Cubic ZnY3N from first principles

ZnY3N was modelled from MgY3N (Pm-3m; itself a constructed crystal) by replacing Mg by Zn.

Method
Structure relaxed by PBEsol in our DFT code. Relaxed separately: the hybrid HSE06 (our DFT code).

Computing times, on virtual CPUs of a shared AMD EPYC server
Method | k-points | One run
PBEsol (our DFT code) | 8×8×8 | 14 s on 1 CPU
r2SCAN (our DFT code) | 8×8×8 | 12 s on 1 CPU
TM (VASP) | 8×8×8 | not given
HSE06 (our DFT code) | 7×7×7 | 35 s on 4 CPUs
HSEsol (our DFT code) | 7×7×7 | 25 s on 4 CPUs
One run is the wall time to compute the 5-atom cell from scratch, at fixed geometry with those k-points, plus any analysis of its bands, orbitals and charges, which differs between methods.

A machine-learned potential finds that this structure, once disturbed, distorts and gains at least 44 meV per atom. The plasma energy is the unscreened one, from the bands' slopes on the Fermi surface, which was sampled on a fine grid of its own, and not on the k-mesh. It is not the plasmon's energy, which is shifted by transitions between bands. Among metals that have been measured, Drude fits to optical data mostly come within 10% of such values for simple and noble metals. They are up to about 40% lower for transition metals and their compounds, and lower still for strongly correlated ones. The product ρλ of resistivity and mean free path follows from the Fermi surface alone, which was sampled on a fine grid of its own, and not on the k-mesh. It assumes one mean free path λ for all electrons, and gives neither ρ nor λ by itself. The smaller it is, the less resistivity a thin film's or wire's surfaces add. As a guide to real films it is rough: among metals that have been measured, fits to resistivity against thickness match it for some, and are larger for most, at times tenfold. HSE06 tends to make a metal's bands too wide and its moments too large, so a GGA is often nearer to measurement.

Properties
Property | PBEsol | HSE06
Formation energy (eV/atom) | −0.868 | −0.899
Volume per atom (Å³) | 20.95 | 21.75
Drude plasma energy (mean over directions), in eV | 2.70 | n/a
Resistivity times mean free path, ρλ (mean over directions), in 10⁻¹⁶ Ω m² | 20.9 | n/a

It has no band gap in PBEsol, and the states at the Fermi level are mainly Y d. It has none in HSE06 or HSEsol either. r2SCAN in our DFT code disagrees on the resistivity times mean free path, ρλ (mean over directions), giving 42.8 × 10⁻¹⁶ Ω m².

Stability
At 0 K, PBEsol finds no imaginary vibration at the zone centre, though the machine-learned potential PET-MAD-S 1.6 finds it unstable, with imaginary vibration in a supercell of 40 atoms (down to 71i cm⁻¹).

Structure
The crystal is cubic (Pm-3m). Its primitive cell in JSON:
{"lattice_angstrom": [[4.714, 0.0, 0.0], [0.0, 4.714, 0.0], [0.0, 0.0, 4.714]], "species": ["N", "Zn", "Y", "Y", "Y"], "fractional": [[0.5, 0.5, 0.5], [0.0, 0.0, 0.0], [0.0, 0.5, 0.5], [0.5, 0.0, 0.5], [0.5, 0.5, 0.0]]}